Relaxed crystal structures

K2MoO4 (C2/m), relaxed in PBE:
{"group": "C2/m", "cell": {"a": 12.509, "b": 6.217, "c": 7.661, "beta": 115.97}, "sites": [["K", "4i", 0.0107, 0, 0.2348], ["K", "4i", 0.3439, 0, 0.25], ["Mo", "4i", 0.3227, 0, 0.7717], ["O", "4i", 0.1666, 0, 0.6184], ["O", "4i", 0.4079, 0, 0.6364], ["O", "8j", 0.1433, 0.2658, 0.0797]]}

K2SO4 (P-3m1), relaxed in PBE:
{"group": "P-3m1", "cell": {"a": 5.966, "c": 7.772}, "sites": [["K", "1a", 0, 0, 0], ["K", "1b", 0, 0, 0.5], ["K", "2d", "1/3", "2/3", 0.8061], ["S", "2d", "1/3", "2/3", 0.2824], ["O", "2d", "1/3", "2/3", 0.4727], ["O", "6i", 0.1967, 0.8033, 0.2147]]}

KClO3 (P21/m), relaxed in PBE:
{"group": "P2_1/m", "cell": {"a": 4.749, "b": 5.738, "c": 7.275, "beta": 107.38}, "sites": [["K", "2e", 0.3429, 0.25, 0.7058], ["Cl", "2e", 0.1352, 0.25, 0.1836], ["O", "2e", 0.402, 0.25, 0.1118], ["O", "4f", 0.1607, 0.0385, 0.3116]]}

KPO3 (Pnma), relaxed in PBE:
{"group": "Pnma", "cell": {"a": 4.507, "b": 5.941, "c": 12.814}, "sites": [["K", "4c", 0.2726, 0.25, 0.0892], ["P", "4c", 0.6803, 0.25, 0.6735], ["O", "4c", 0.8333, 0.25, 0.789], ["O", "8d", 0.7369, 0.0322, 0.6174]]}

K2S2O7 (C2), relaxed in PBE:
{"group": "C2", "cell": {"a": 7.629, "b": 10.168, "c": 5.142, "beta": 101.05}, "sites": [["K", "2b", 0, 0.286, 0.5], ["K", "2b", 0, 0.6788, 0.5], ["S", "4c", 0.1876, 0.0026, 0.9387], ["O", "2a", 0, 0.0742, 0], ["O", "4c", 0.3011, 0.9841, 0.2005], ["O", "4c", 0.2468, 0.1088, 0.7833], ["O", "4c", 0.138, 0.8808, 0.795]]}

K2S2O7 (Cm), relaxed in PBE:
{"group": "Cm", "cell": {"a": 8.703, "b": 10.126, "c": 5.536, "beta": 114.8}, "sites": [["K", "4b", 0.983, 0.2817, 0.509], ["S", "2a", 0.3324, 0, 0.8895], ["S", "2a", 0.7102, 0, 0.173], ["O", "2a", -0.1659, 0, 0.0611], ["O", "2a", 0.3568, 0, 0.1671], ["O", "4b", 0.2602, 0.1218, 0.7438], ["O", "2a", 0.5278, 0, 0.8902], ["O", "4b", 0.7036, 0.1216, 0.3125]]}

K2S3O10 (C2), relaxed in PBE:
{"group": "C2", "cell": {"a": 12.462, "b": 5.477, "c": 8.88, "beta": 76.89}, "sites": [["K", "4c", 0.1472, 0.323, 0.3343], ["S", "2a", 0, 0.0853, 0], ["S", "4c", 0.9448, 0.8659, 0.3136], ["O", "4c", 0.077, 0.2165, 0.0685], ["O", "4c", 0.9288, 0.9, 0.1213], ["O", "4c", 0.9255, 0.1118, 0.3768], ["O", "4c", 0.0567, 0.7754, 0.2977], ["O", "4c", 0.8562, 0.6917, 0.3655]]}

K2SO4 (C2/m), relaxed in PBE:
{"group": "C2/m", "cell": {"a": 11.878, "b": 5.855, "c": 7.444, "beta": 115.32}, "sites": [["K", "4i", 0.0281, 0, 0.2499], ["K", "4i", 0.3464, 0, 0.2455], ["S", "4i", 0.317, 0, 0.773], ["O", "4i", 0.178, 0, 0.6482], ["O", "4i", 0.3855, 0, 0.644], ["O", "8j", 0.3509, 0.2098, 0.9011]]}

K2SO4 (Cmcm), relaxed in PBE:
{"group": "Cmcm", "cell": {"a": 6.019, "b": 10.073, "c": 8.009}, "sites": [["K", "4a", 0, 0, 0], ["K", "4c", 0, 0.3124, 0.25], ["S", "4c", 0, 0.6529, 0.25], ["O", "8f", 0, 0.2616, 0.5977], ["O", "8g", 0.2035, 0.5656, 0.25]]}

KB3O5 (Cc), relaxed in PBE:
{"group": "Cc", "cell": {"a": 10.951, "b": 7.821, "c": 8.709, "beta": 136.07}, "sites": [["K", "4a", 0.36, 0.1915, 0.332], ["B", "4a", 0.069, 0.9548, 0.1974], ["B", "4a", -0.0014, 0.8679, 0.865], ["B", "4a", 0.8659, 0.7123, 0.9556], ["O", "4a", 0.0548, 0.99, 0.0177], ["O", "4a", 0.9473, 0.8165, 0.1337], ["O", "4a", 0.9073, 0.7234, 0.8366], ["O", "4a", 0.0192, 0.1169, 0.2284], ["O", "4a", 0.2518, 0.909, 0.4057]]}

K2S2O7 (P1), relaxed in PBE:
{"group": "P1", "cell": {"a": 5.295, "b": 5.516, "c": 8.334, "alpha": 116.78, "beta": 67.48, "gamma": 88.81}, "sites": [["K", "1a", 0.362, 0.387, 0.298], ["K", "1a", 0.582, 0.3995, 0.789], ["S", "1a", 0.904, -0.1248, 0.1976], ["S", "1a", 0.0669, 0.8967, 0.8196], ["O", "1a", -0.1951, 0.1055, -0.0819], ["O", "1a", 0.8524, 0.1523, 0.3677], ["O", "1a", 0.3191, -0.0377, 0.7104], ["O", "1a", 0.0722, 0.6484, 0.1847], ["O", "1a", 1.049, 0.6076, 0.7061], ["O", "1a", 0.6571, 0.8144, 0.1621], ["O", "1a", 0.1361, 0.9051, 1.0018]]}
